Relaxed structures: Mg3Ba on amorphous Al2O3

The learned potential PET-MAD made the oxide and the electrode by melting and quenching. DFT then relaxed the atoms toward forces of 0.1 eV/Å.

A periodic stack of oxide and electrode (Al58Ba9Mg27O87), relaxed in r2SCAN:
181
Lattice="10.5 0 0 0 10.5 0 0 0 27.687" pbc="T T T"
Al 2.991 6.304 0.062
O 6.359 3.682 0.312
Al 0.549 0.9 0.435
O 3.691 4.529 0.423
O 9.135 5.022 0.42
O 4.219 1.654 0.534
Al 5.975 1.984 0.509
O 6.431 6.159 0.451
O 1.893 10.201 0.721
Al 3.735 10.412 0.734
Al 3.037 2.952 0.769
O 1.301 6.349 0.927
Al 1.259 8.273 0.938
Al 5.901 7.838 1.003
Al 7.467 4.877 1.096
O 9.932 8.474 1.237
O 4.197 7.152 1.277
Al 10.348 5.636 1.564
O 5.146 9.689 1.581
O 10.463 1.536 1.993
O 6.425 1.556 2.172
O 2.65 2.809 2.496
O 6.869 7.921 2.511
O 2.115 8.276 2.562
O 8.297 10.109 2.594
O 0.485 4.411 2.664
O 9.219 6.505 2.651
Al 6.498 10.263 2.664
O 7.575 4.362 2.802
Al 8.733 8.313 2.785
Al 3.524 7.162 2.921
Al 0.907 2.716 2.954
O 2.967 5.561 3.346
Al 9.498 0.787 3.389
Al 6.801 2.832 3.35
Al 3.481 3.903 3.701
Al 8.411 5.6 3.992
Al 1.192 8.652 3.988
O 8.196 1.959 4.111
O 5.137 3.203 4.138
O 10.368 9.826 4.112
Al 1.12 5.301 4.17
O 4.511 7.732 4.343
Al 6.425 7.776 4.298
O 6.202 9.721 4.333
O 0.476 1.877 4.429
O 8.323 7.953 4.555
O 1.079 7.017 4.716
O 2.086 3.908 4.884
O 9.889 5.076 4.861
O 6.855 5.98 4.891
O 2.119 9.337 5.255
Al 3.594 8.522 5.729
Al 8.175 2.032 5.916
Al 1.46 2.445 5.865
Al 5.097 2.754 5.946
Al 0.172 10.286 5.947
Al 6.159 10.203 6.02
O 6.407 1.493 6.131
O 3.441 2.168 6.234
Al 8.553 7.982 6.335
O 9.234 0.751 6.398
O 8.232 3.748 6.436
Al 1.141 7.376 6.527
O 4.451 9.883 6.54
Al 9.855 4.765 6.617
Al 7.004 5.158 6.61
O 10.267 8.607 6.618
O 1.417 0.797 6.767
O 5.464 4.244 6.756
O 7.079 8.895 6.784
O 2.898 7.388 6.873
O 0.464 3.375 7.001
O 8.467 6.284 6.979
Al 3.196 0.685 7.312
O 0.55 5.956 7.354
Ba 2.966 4.858 7.969
Ba 10.316 1.624 8.934
Ba 5.369 8.439 8.996
Mg 6.505 4.198 9.586
Ba 9.704 6.394 9.649
Mg 3.729 1.244 9.963
Mg 1.743 9.065 10.688
Mg 6.79 1.385 10.851
Mg 9.075 9.634 11.491
Mg 1.491 3.913 11.746
Mg 3.106 6.545 11.657
Mg 4.494 3.401 11.976
Mg 6.292 6.119 11.962
Mg 1.926 1.04 12.394
Mg 4.742 10.028 12.353
Mg 9.317 2.506 12.607
Mg 7.302 0.672 13.947
Mg 2.541 8.815 13.977
Ba 10.157 6.307 14.145
Mg 10.293 10.367 14.229
Mg 6.652 4.109 14.415
Mg 3.385 5.013 14.351
Mg 1.01 2.757 14.626
Ba 5.993 7.922 15.185
Ba 4.235 1.401 15.52
Mg 8.778 2.32 15.945
Mg 2.537 7.156 16.464
Mg 8.714 9.9 16.861
Mg 1.321 10.158 16.861
Mg 5.064 5.001 17.209
Mg 8.202 5.037 17.202
Mg 10.342 7.381 17.997
Ba 1.179 3.795 18.271
Mg 3.952 9.144 18.337
Mg 6.988 7.441 18.64
Ba 7.021 1.373 19.639
O 3.692 8.765 20.293
O 0.359 2.59 20.485
Al 0.699 6.774 20.626
O 6.67 7.362 20.629
O 8.893 0.065 20.883
O 1.576 5.191 20.946
O 0.76 9.957 20.863
Al 10.383 0.994 20.995
Al 4.995 7.814 21.058
O 6.205 3.191 21.283
O 4.541 5.97 21.343
Al 2.298 9.274 21.279
O 9.623 7.327 21.419
Al 0.856 3.683 21.767
Al 5.837 4.806 21.837
Al 9.603 9.151 21.777
Al 7.899 7.069 21.871
O 1.891 7.636 21.921
Al 3.065 5.133 21.967
O 2.569 3.405 22.309
O 5.259 9.07 22.357
O 7.079 0.879 22.613
O 8.011 8.609 22.737
O 2.582 10.314 22.738
O 10.263 1.432 22.804
O 7.174 5.654 22.753
Al 6.024 2.364 22.883
O 10.453 4.486 22.979
Al 6.769 9.716 23.173
O 4.955 4.037 23.267
O 10.456 9.398 23.333
O 4.573 1.378 23.44
Al 8.569 1.544 23.468
Al 4.21 9.982 23.539
O 3.111 5.835 23.619
Al 2.272 7.365 23.63
Al 1.053 0.318 23.744
Al 3.289 2.568 23.693
O 7.525 3.012 23.794
Al 7.367 4.7 24.335
Al 0.003 5.393 24.406
O 3.346 8.548 24.426
O 1.812 1.791 24.488
O 0.731 7.023 24.454
O 5.804 9.809 24.659
O 8.569 0.504 24.841
Al 4.272 5.028 24.786
Al 10.441 8.611 24.91
O 8.85 5.229 25.141
O 3.324 3.557 25.227
O 1.235 9.827 25.379
O 6 4.86 25.466
Al 1.727 2.998 25.794
O 0.643 4.404 25.808
Al 2.741 9.101 25.999
O 9.344 8.178 26.107
O 4.046 6.065 26.291
Al 8.449 1.161 26.415
Al 5.961 9.905 26.392
Al 9.494 4.307 26.534
O 9.05 2.706 26.67
O 4.179 9.858 26.766
O 6.708 0.961 26.951
Al 5.338 5.055 27.183
O 2.257 7.918 27.16
O 9.531 0.175 27.446
O 1.611 2.33 27.473
O 6.971 8.827 27.476
Al 8.869 8.976 27.52

A periodic stack of oxide and electrode (Al58Ba9Mg27O87), relaxed in r2SCAN:
181
Lattice="10.5 0 0 0 10.5 0 0 0 27.6474" pbc="T T T"
O 4.626 2.013 0.012
O 6.849 3.753 0.247
Al 5.163 3.677 0.426
O 5.577 9.853 0.35
O 7.513 7.907 0.542
O 0.422 1.284 0.61
Al 0.662 3.035 0.723
O 4.479 7.297 0.674
Al 2.424 5.005 0.855
O 0.317 9.247 1.03
Al 5.483 0.845 1.134
Al 7.887 3.042 1.414
O 9.663 3.563 1.496
O 7.207 1.331 1.647
O 2.197 3.387 1.71
Al 0.179 7.554 1.724
O 1.551 6.263 1.782
Al 0.459 0.185 2.034
O 4.924 3.743 2.283
O 9.109 6.637 2.325
Al 7.582 7.521 2.279
O 4.162 1.075 2.41
Al 4.426 7.209 2.424
Al 3.495 2.72 2.744
Al 9.412 4.917 2.699
O 6.129 6.542 2.688
O 7.76 4.215 2.819
Al 7.864 0.317 3.035
O 3.83 8.687 2.971
O 9.626 0.414 3.148
Al 6.126 4.793 3.132
O 7.537 8.994 3.319
Al 3.342 10.248 3.336
O 1.62 0.255 3.361
O 3.553 6.021 3.495
O 0.623 7.882 3.498
Al 1.684 6.392 3.583
O 0.258 5.124 3.871
O 7.178 1.208 4.294
O 2.987 2.646 4.458
Al 0.081 0.152 4.758
O 4.146 0.006 4.922
O 6.106 4.669 4.858
Al 7.785 8.669 5.151
Al 3.715 6.349 5.312
O 2.039 6.885 5.301
O 9.435 9.306 5.344
Al 0.502 8.069 5.354
O 0 1.786 5.543
Al 3.88 1.573 5.612
Al 10.391 5.215 5.63
O 7.592 7.013 5.63
Al 1.542 2.675 5.696
O 1.294 9.654 5.84
Al 6.829 1.073 5.925
O 8.888 4.282 5.869
Al 7.453 5.317 5.91
O 4.776 7.565 5.894
Al 4.795 9.26 6.054
O 6.564 9.738 6.087
O 5.361 2.236 6.273
Al 5.265 4.07 6.307
O 10.299 6.786 6.347
O 1.039 4.154 6.378
O 3.798 4.943 6.356
O 2.515 1.561 6.683
Al 9.371 2.754 6.883
O 7.987 1.636 7.065
O 6.528 4.732 7.337
Al 2.133 10.341 7.306
O 3.847 9.747 7.448
Ba 1.825 5.983 8.153
Ba 6.298 7.049 8.492
Ba 9.345 10.309 8.618
Ba 6.245 2.618 9.274
Mg 2.012 1.613 9.47
Mg 4.002 9.739 9.493
Mg 9.903 3.435 9.78
Mg 9.505 7.066 10.732
Mg 3.031 3.81 11.065
Mg 1.369 9.17 11.204
Mg 6.584 10.003 11.257
Mg 7.49 5.071 11.769
Mg 0.79 1.6 12.117
Mg 3.766 0.836 12.268
Mg 8.322 2.144 12.418
Mg 10.408 4.467 12.594
Ba 4.046 7.207 12.626
Mg 9.256 9.826 12.878
Mg 5.428 3.253 13.285
Mg 0.454 7.281 13.51
Mg 2.525 3.862 14.041
Mg 6.371 0.362 14.226
Mg 1.478 9.927 14.251
Mg 0.149 2.152 14.824
Ba 7.489 6.978 15.003
Mg 3.497 1.392 15.367
Mg 7.878 3.074 15.428
Mg 0.042 5.089 15.462
Mg 9.022 10.345 15.984
Mg 5.037 4 16.321
Mg 3.732 8.973 16.373
Mg 2.816 6.071 16.608
Mg 0.353 7.879 16.808
Ba 6.035 0.871 18.172
Ba 0.132 3.762 18.775
Ba 6.595 7.034 19.382
O 8.941 2.502 20.442
O 2.012 4.649 20.541
O 3.923 7.234 20.501
O 5.544 9.684 20.599
O 6.989 4.905 20.786
O 0.982 7.313 20.776
Al 2.48 6.297 20.85
Al 7.528 3.253 21.029
Al 9.693 6.478 20.957
O 6.044 2.151 21.122
O 0.998 1.99 21.154
O 2.694 9.78 21.205
O 8.583 7.882 21.294
Al 4.212 8.758 21.31
Al 1.152 8.909 21.446
O 10.399 10.139 21.36
Al 6.293 0.396 21.613
Al 9.788 1.41 21.557
O 3.368 2.262 21.645
O 8.023 0.344 21.735
Al 1.94 3.417 21.725
Al 2.271 0.881 21.825
Al 8.912 9.37 22.079
Al 4.832 2.997 22.189
O 4.791 4.773 22.312
Al 6.565 5.09 22.472
O 2.564 6.239 22.685
O 9.972 6.084 22.81
O 7.409 3.537 22.862
O 4.45 8.208 23.023
O 5.455 0.248 23.141
O 1.049 8.487 23.174
O 9.888 2.072 23.266
Al 4.255 6.312 23.342
Al 1.046 6.74 23.403
O 1.703 0.572 23.469
O 1.882 3.478 23.52
O 6.244 6.378 23.578
O 9.263 9.638 23.823
O 4.782 2.824 24.002
Al 8.484 2.763 24.102
Al 0.54 9.836 24.296
Al 1.041 2.01 24.386
Al 4.877 9.354 24.407
Al 5.685 1.395 24.488
Al 9.428 5.672 24.491
Al 3.301 3.704 24.673
O 7.466 1.365 24.799
O 3.839 5.424 24.926
O 6.681 9.037 24.868
O 9.011 4.108 25.015
O 0.599 6.084 24.99
Al 6.842 7.247 24.956
Al 8.134 10.163 25.091
O 4.603 0.395 25.424
O 8.514 6.976 25.41
O 0.215 0.844 25.471
O 3.951 8.319 25.591
O 2.541 2.41 25.674
O 0.914 8.936 25.802
O 5.875 6.882 26.341
Al 4.123 6.412 26.541
Al 2.51 8.673 26.502
Al 3.464 1.135 26.556
O 8.981 9.659 26.578
Al 0.829 6.109 26.691
O 2.375 6.896 26.945
Al 8.842 7.924 26.966
Al 0.373 10.336 26.981
O 2.44 10.337 27.168
O 1.101 4.491 27.381
O 3.948 4.848 27.581
O 10.163 7.001 27.632
Al 5.817 8.206 27.621

A periodic stack of oxide and electrode (Al58Ba9Mg27O87), relaxed in r2SCAN:
181
Lattice="10.5 0 0 0 10.5 0 0 0 27.6927" pbc="T T T"
Al 3.864 1.286 0.175
O 5.82 7.55 0.273
O 4.779 2.829 0.376
Al 2.052 5.494 0.44
Al 9.336 5.332 0.477
Al 4.528 8.782 0.513
O 5.185 10.423 0.498
Al 9.944 9.635 0.653
O 7.339 1.653 0.845
Al 6.494 3.197 0.778
O 8.644 3.657 0.782
O 1.325 9.587 0.797
Al 6.905 10.489 0.873
O 10.015 0.867 0.997
O 8.336 6.556 1.025
O 0.424 5.056 1.09
O 2.187 7.107 1.18
Al 1.396 0.768 1.41
Al 6.7 6.473 1.432
O 5.953 4.838 1.521
Al 9.005 2.111 1.816
O 2.607 4.458 1.95
O 3.159 1.217 1.96
O 9.623 8.772 2.144
O 4.059 8.827 2.241
Al 4.31 4.675 2.288
O 6.882 9.698 2.528
O 0.181 2.634 2.609
Al 0.971 4.205 2.602
Al 2.9 7.534 2.708
O 4.196 6.307 3.093
O 6.903 7.147 3.088
Al 8.135 8.483 3.061
O 1.004 0.141 3.186
O 8.026 1.99 3.257
Al 5.231 9.663 3.333
Al 3.734 1.928 3.454
O 4.685 3.47 3.531
Al 0.275 9.066 3.5
O 5.149 0.85 3.915
O 1.603 7.883 3.863
Al 0.715 1.65 4.058
O 0.752 4.753 4.245
Al 5.504 6.917 4.174
Al 6.902 1.447 4.421
O 2.279 2.486 4.351
O 9.251 8.659 4.47
O 5.149 8.537 4.674
Al 5.223 3.901 5.218
O 5.883 5.579 5.229
O 10.21 1.272 5.328
O 6.549 2.795 5.544
Al 2.23 4.102 5.508
O 7.436 0.256 5.597
Al 10.281 5.016 5.733
Al 1.622 7.345 5.677
O 2.53 5.881 5.88
O 8.581 4.679 6.002
O 10.409 6.776 6.029
O 3.82 3.646 6.16
Al 9.185 8.085 6.159
Al 9.008 0.602 6.317
O 1.732 8.893 6.422
Al 7.22 5.782 6.459
O 7.589 7.457 6.48
O 0.775 3.769 6.589
Al 7.654 3.324 6.869
O 9.581 9.567 7.04
Ba 5.663 9.511 7.068
O 8.821 2.104 7.36
O 6.61 4.574 7.585
Al 0.827 9.697 7.705
Al 0.113 2.545 7.804
O 0.9 0.972 7.979
Ba 4.055 4.962 8.345
Mg 10.438 4.662 9.86
Mg 0.957 7.825 9.932
Mg 8.475 7.233 10.073
Mg 5.583 2.009 10.206
Ba 2.005 0.987 10.4
Mg 6.625 9.73 10.628
Mg 8.806 1.862 10.759
Mg 3.373 6.98 11.502
Mg 7.385 4.463 11.645
Mg 9.312 9.535 12.09
Mg 4.359 4.197 12.474
Mg 6.552 7.297 12.504
Mg 4.484 9.517 12.863
Mg 1.596 9.076 13.43
Ba 0.394 5.402 13.495
Mg 10.272 1.479 13.646
Ba 6.555 1.529 13.739
Mg 2.811 1.55 14.082
Mg 4.126 6.808 14.388
Mg 6.827 5.141 14.595
Mg 3.745 4.117 15.523
Ba 7.86 8.732 15.594
Mg 3.916 9.373 15.848
Mg 0.89 10.364 16.016
Mg 8.912 1.798 16.59
Mg 1.095 3.054 16.599
Mg 6.237 3.266 17.017
Mg 3.65 1.452 17.083
Mg 8.852 4.999 17.183
Mg 5.45 6.159 17.278
Ba 1.631 6.893 17.689
Mg 3.452 3.915 18.854
O 9.797 5.51 18.859
Ba 0.886 0.274 19.471
Al 0.322 4.048 19.608
Ba 6.422 1.335 20.02
O 0.594 7.795 20.204
Al 9.842 6.518 20.311
O 10.479 2.475 20.386
O 4.323 3.292 20.694
O 8.855 0.238 21.123
O 0.139 5.141 21.143
O 8.572 7.502 21.133
O 2.721 0.753 21.204
O 6.564 5.536 21.307
O 8.009 3.007 21.545
Al 9.348 1.912 21.567
Al 5.034 4.648 21.602
Al 3.137 2.359 21.681
Al 1.856 5.113 21.716
Al 1.272 8.074 21.785
O 2.959 8.523 21.795
Al 3.94 10.085 21.832
O 3.657 5.672 21.922
Al 8.883 9.155 21.874
Al 7.137 7.022 22.26
Al 7.448 4.388 22.384
O 2.048 3.535 22.52
O 0.068 9.107 22.621
O 1.532 6.604 22.767
Al 3.705 7.22 22.834
O 5.481 7.487 22.857
O 5.89 3.819 23.013
O 7.553 8.797 22.986
O 3.929 2.099 23.225
O 9.735 1.822 23.318
O 8.005 5.769 23.398
Al 5.883 9.117 23.579
O 4.262 9.891 23.614
Al 5.464 2.402 24.032
Al 2.943 3.343 24.206
O 6.85 1.358 24.289
O 10.403 4.776 24.325
Al 0.007 3.021 24.425
Al 0.177 9.119 24.417
Al 8.542 1.128 24.53
Al 1.155 6.087 24.517
O 10.312 7.352 24.638
O 3.27 7.571 24.558
O 2.632 5.046 24.659
O 1.574 2.383 24.937
Al 9.016 6.074 24.858
O 9.172 9.986 24.985
O 1.582 9.879 25.158
O 4.435 3.192 25.281
Al 3.741 9.324 25.275
O 5.623 8.807 25.378
O 9.215 2.415 25.626
O 7.86 7.316 25.714
O 5.214 5.898 25.786
Al 3.408 6.229 25.8
Al 2.044 0.954 25.895
O 3.736 0.507 26.118
Al 6.148 7.314 26.137
Al 8.711 8.748 26.245
O 9.095 5.119 26.423
O 1.625 6.511 26.473
Al 4.931 4.184 26.613
Al 8.392 3.526 26.656
O 6.689 3.762 26.757
O 3.362 8.468 26.936
O 10.286 8.472 27.003
O 3.532 5.093 27.29
Al 1.592 8.153 27.438
O 2 1.54 27.559
O 8.124 9.629 27.645
